Relaxed structures from a DFT study of these cases:
- Sn in place of one Si atom in the top plane of the Ni/Si-terminated NiSi(111) surface; axes b < a < c
- Sn in place of one Si atom 0.3 Å below the Ni/Si-terminated NiSi(111) surface; axes b < a < c
- Sn in place of one Si atom 2.5 Å below the Ni/Si-terminated NiSi(111) surface; axes b < a < c
- Sn in place of one Si atom 4.9 Å below the Ni/Si-terminated NiSi(111) surface; axes b < a < c

They can include metastable forms, forms that only their symmetry keeps from distorting, and reference structures, such as a clean host or a free molecule. Many lattices were held, and may come from another functional. Learned potentials proposed many of the starting structures, and made any amorphous part.

A slab (36 Ni, 39 Si and 1 Sn atoms), relaxed in rev-vdW-DF2 with the first 26 atoms held:
76
Lattice="10.154 0 0 -0.47 7.5943 0 0 0 24.3" pbc="T T F"
Si 8.977 0.833 5.5
Si 3.665 4.63 5.5
Ni 1.128 0.699 5.714
Ni 5.97 4.496 5.714
Si 5.958 2.223 5.849
Si 0.646 6.02 5.849
Si 3.379 1.497 5.925
Si 8.221 5.294 5.925
Ni 8.209 3.022 6.06
Ni 2.897 6.819 6.06
Si 0.36 2.887 6.274
Si 5.202 6.684 6.274
Ni 7.278 0.711 7.01
Ni 1.966 4.508 7.01
Ni 4.285 3.147 7.279
Ni 9.127 6.944 7.279
Si 1.049 0.97 8.015
Si 5.891 4.768 8.015
Ni 3.354 0.836 8.229
Ni 8.196 4.633 8.229
Si 5.605 1.635 8.44
Si 8.184 2.361 8.365
Si 0.293 5.432 8.44
Si 2.872 6.158 8.365
Ni 0.281 3.159 8.575
Ni 5.123 6.956 8.575
Si 2.585 3.021 8.775
Si 7.426 6.819 8.772
Ni 4.189 4.649 9.549
Ni 9.504 0.853 9.553
Ni 6.494 3.294 9.804
Ni 1.181 7.091 9.801
Si 3.242 1.136 10.526
Si 8.078 4.938 10.524
Ni 0.244 4.801 10.744
Ni 5.561 1.003 10.753
Si 7.811 1.774 10.944
Si 0.22 2.528 10.885
Si 2.5 5.575 10.947
Si 5.054 6.323 10.895
Ni 2.468 3.304 11.093
Ni 7.306 7.097 11.087
Si 4.787 3.176 11.317
Si 9.63 6.976 11.322
Ni 1.535 1.021 12.041
Ni 6.37 4.817 12.043
Ni 8.684 3.458 12.267
Ni 3.375 7.252 12.276
Si 5.432 1.276 13.084
Si 0.128 5.083 13.067
Ni 7.748 1.148 13.226
Ni 2.431 4.939 13.233
Si 2.403 2.682 13.42
Si 7.244 6.479 13.41
Si 9.989 1.957 13.476
Si 4.652 5.751 13.527
Ni 4.668 3.468 13.599
Ni 9.519 7.267 13.606
Si 6.983 3.32 13.781
Si 1.687 7.116 13.796
Ni 3.707 1.172 14.546
Ni 8.565 4.976 14.533
Ni 5.59 7.409 14.835
Ni 0.73 3.63 14.859
Si 7.529 1.398 15.623
Si 2.274 5.235 15.633
Ni 9.885 1.381 15.696
Ni 4.627 5.118 15.732
Si 2.018 2.075 15.97
Si 4.505 2.881 15.957
Ni 6.708 3.604 15.975
Si 6.873 5.887 16
Si 9.238 6.747 15.964
Ni 1.274 7.387 15.951
Si 8.967 3.385 16.216
Sn 3.794 7.38 16.869

A slab (36 Ni, 39 Si and 1 Sn atoms), relaxed in rev-vdW-DF2 with the first 26 atoms held:
76
Lattice="10.154 0 0 -0.47 7.5943 0 0 0 24.3" pbc="T T F"
Si 8.977 0.833 5.5
Si 3.665 4.63 5.5
Ni 1.128 0.699 5.714
Ni 5.97 4.496 5.714
Si 5.958 2.223 5.849
Si 0.646 6.02 5.849
Si 3.379 1.497 5.925
Si 8.221 5.294 5.925
Ni 8.209 3.022 6.06
Ni 2.897 6.819 6.06
Si 0.36 2.887 6.274
Si 5.202 6.684 6.274
Ni 7.278 0.711 7.01
Ni 1.966 4.508 7.01
Ni 4.285 3.147 7.279
Ni 9.127 6.944 7.279
Si 1.049 0.97 8.015
Si 5.891 4.768 8.015
Ni 3.354 0.836 8.229
Ni 8.196 4.633 8.229
Si 5.605 1.635 8.44
Si 8.184 2.361 8.365
Si 0.293 5.432 8.44
Si 2.872 6.158 8.365
Ni 0.281 3.159 8.575
Ni 5.123 6.956 8.575
Si 2.583 3.023 8.773
Si 7.427 6.815 8.768
Ni 4.191 4.649 9.549
Ni 9.503 0.849 9.553
Ni 6.496 3.296 9.803
Ni 1.172 7.091 9.809
Si 3.23 1.139 10.524
Si 8.087 4.938 10.523
Ni 5.552 1.002 10.733
Ni 0.25 4.807 10.763
Si 7.811 1.772 10.94
Si 0.218 2.528 10.893
Si 2.499 5.575 10.941
Si 5.055 6.323 10.89
Ni 2.466 3.303 11.088
Ni 7.299 7.097 11.076
Si 4.788 3.178 11.311
Si 9.621 6.985 11.347
Ni 1.529 1.023 12.049
Ni 6.381 4.819 12.042
Ni 8.695 3.45 12.263
Ni 3.366 7.256 12.27
Si 5.44 1.278 13.052
Si 0.107 5.096 13.091
Ni 7.75 1.13 13.222
Ni 2.422 4.944 13.22
Si 2.398 2.683 13.412
Si 7.267 6.477 13.411
Si 9.974 1.941 13.517
Si 4.666 5.748 13.469
Ni 4.667 3.467 13.592
Ni 9.512 7.258 13.646
Si 6.982 3.286 13.759
Si 1.668 7.127 13.802
Ni 3.742 1.189 14.536
Ni 8.517 4.916 14.512
Ni 0.729 3.643 14.846
Ni 5.57 7.42 14.838
Si 7.597 1.387 15.619
Si 2.262 5.208 15.615
Ni 4.61 5.155 15.695
Ni 9.963 1.439 15.765
Ni 6.672 3.566 15.942
Si 6.82 5.844 15.948
Si 2.08 2.153 16.003
Si 4.473 2.925 15.958
Ni 1.518 7.476 15.996
Si 3.727 7.185 16.244
Si 8.974 3.422 16.297
Sn 9.387 6.56 16.498

A slab (36 Ni, 39 Si and 1 Sn atoms), relaxed in rev-vdW-DF2 with the first 26 atoms held:
76
Lattice="10.154 0 0 -0.47 7.5943 0 0 0 24.3" pbc="T T F"
Si 8.977 0.833 5.5
Si 3.665 4.63 5.5
Ni 1.128 0.699 5.714
Ni 5.97 4.496 5.714
Si 5.958 2.223 5.849
Si 0.646 6.02 5.849
Si 3.379 1.497 5.925
Si 8.221 5.294 5.925
Ni 8.209 3.022 6.06
Ni 2.897 6.819 6.06
Si 0.36 2.887 6.274
Si 5.202 6.684 6.274
Ni 7.278 0.711 7.01
Ni 1.966 4.508 7.01
Ni 4.285 3.147 7.279
Ni 9.127 6.944 7.279
Si 1.049 0.97 8.015
Si 5.891 4.768 8.015
Ni 3.354 0.836 8.229
Ni 8.196 4.633 8.229
Si 5.605 1.635 8.44
Si 8.184 2.361 8.365
Si 0.293 5.432 8.44
Si 2.872 6.158 8.365
Ni 0.281 3.159 8.575
Ni 5.123 6.956 8.575
Si 2.584 3.022 8.776
Si 7.429 6.821 8.784
Ni 4.19 4.645 9.55
Ni 9.505 0.852 9.551
Ni 6.489 3.291 9.803
Ni 1.194 7.088 9.808
Si 3.248 1.143 10.516
Si 8.081 4.929 10.524
Ni 5.575 1.013 10.758
Ni 0.259 4.807 10.752
Si 7.813 1.775 10.95
Si 0.19 2.552 10.877
Si 5.086 6.321 10.869
Si 2.509 5.564 10.978
Ni 2.471 3.299 11.096
Ni 7.325 7.094 11.114
Si 4.784 3.181 11.326
Si 9.639 6.96 11.31
Ni 1.49 1.07 11.975
Ni 6.369 4.808 12.042
Ni 3.448 7.258 12.214
Ni 8.676 3.46 12.277
Si 5.439 1.288 13.095
Si 0.11 5.016 13.087
Ni 7.717 1.14 13.234
Ni 2.44 4.862 13.28
Si 7.181 6.449 13.444
Si 9.965 1.947 13.495
Si 2.443 2.624 13.451
Si 4.658 5.752 13.502
Ni 4.688 3.487 13.608
Ni 9.339 7.25 13.562
Si 6.992 3.319 13.799
Sn 1.655 7.199 13.949
Ni 8.578 4.967 14.584
Ni 3.863 1.283 14.708
Ni 0.768 3.575 14.906
Ni 5.569 7.416 14.905
Si 7.58 1.383 15.64
Ni 9.961 1.346 15.731
Si 2.304 5.087 15.798
Ni 4.657 5.198 15.765
Si 4.561 2.989 16.018
Ni 6.76 3.636 15.999
Si 6.929 5.924 16.048
Si 9.336 6.717 15.992
Si 2.082 2.064 16.126
Si 9.013 3.357 16.263
Si 3.677 7.178 16.34
Ni 1.391 7.362 16.382

A slab (36 Ni, 39 Si and 1 Sn atoms), relaxed in rev-vdW-DF2 with the first 26 atoms held:
76
Lattice="10.154 0 0 -0.47 7.5943 0 0 0 24.3" pbc="T T F"
Si 8.977 0.833 5.5
Si 3.665 4.63 5.5
Ni 1.128 0.699 5.714
Ni 5.97 4.496 5.714
Si 5.958 2.223 5.849
Si 0.646 6.02 5.849
Si 3.379 1.497 5.925
Si 8.221 5.294 5.925
Ni 8.209 3.022 6.06
Ni 2.897 6.819 6.06
Si 0.36 2.887 6.274
Si 5.202 6.684 6.274
Ni 7.278 0.711 7.01
Ni 1.966 4.508 7.01
Ni 4.285 3.147 7.279
Ni 9.127 6.944 7.279
Si 1.049 0.97 8.015
Si 5.891 4.768 8.015
Ni 3.354 0.836 8.229
Ni 8.196 4.633 8.229
Si 5.605 1.635 8.44
Si 8.184 2.361 8.365
Si 0.293 5.432 8.44
Si 2.872 6.158 8.365
Ni 0.281 3.159 8.575
Ni 5.123 6.956 8.575
Si 2.581 3.024 8.785
Si 7.424 6.806 8.777
Ni 9.468 0.898 9.476
Ni 4.182 4.636 9.549
Ni 1.259 7.088 9.745
Ni 6.477 3.283 9.809
Si 3.251 1.147 10.538
Si 8.056 4.869 10.531
Ni 5.541 1 10.76
Ni 0.264 4.722 10.775
Si 0.25 2.48 10.915
Si 5.008 6.298 10.903
Si 7.796 1.759 10.956
Si 2.494 5.565 10.961
Ni 2.485 3.304 11.113
Ni 7.156 7.074 11.073
Si 4.791 3.175 11.343
Sn 9.606 7.043 11.433
Ni 6.374 4.804 12.079
Ni 1.657 1.105 12.172
Ni 8.715 3.422 12.302
Ni 3.387 7.256 12.296
Si 5.464 1.276 13.093
Si 0.152 4.993 13.19
Ni 7.77 1.124 13.263
Ni 2.463 4.957 13.26
Si 2.436 2.736 13.514
Si 4.689 5.758 13.525
Si 7.262 6.459 13.471
Si 10.006 1.941 13.6
Ni 4.704 3.476 13.639
Si 7.022 3.31 13.812
Si 1.711 7.098 13.845
Ni 9.55 7.252 13.897
Ni 3.749 1.177 14.565
Ni 8.575 4.96 14.649
Ni 5.581 7.412 14.907
Ni 0.746 3.598 14.987
Si 7.569 1.385 15.677
Si 2.26 5.173 15.706
Ni 4.626 5.178 15.767
Ni 9.937 1.386 15.862
Si 4.47 2.939 16.004
Ni 6.687 3.601 15.995
Ni 1.355 7.386 16.027
Si 2.101 2.072 16.096
Si 6.895 5.892 16.082
Si 9.267 6.738 16.166
Si 8.95 3.375 16.349
Si 3.637 7.18 16.264
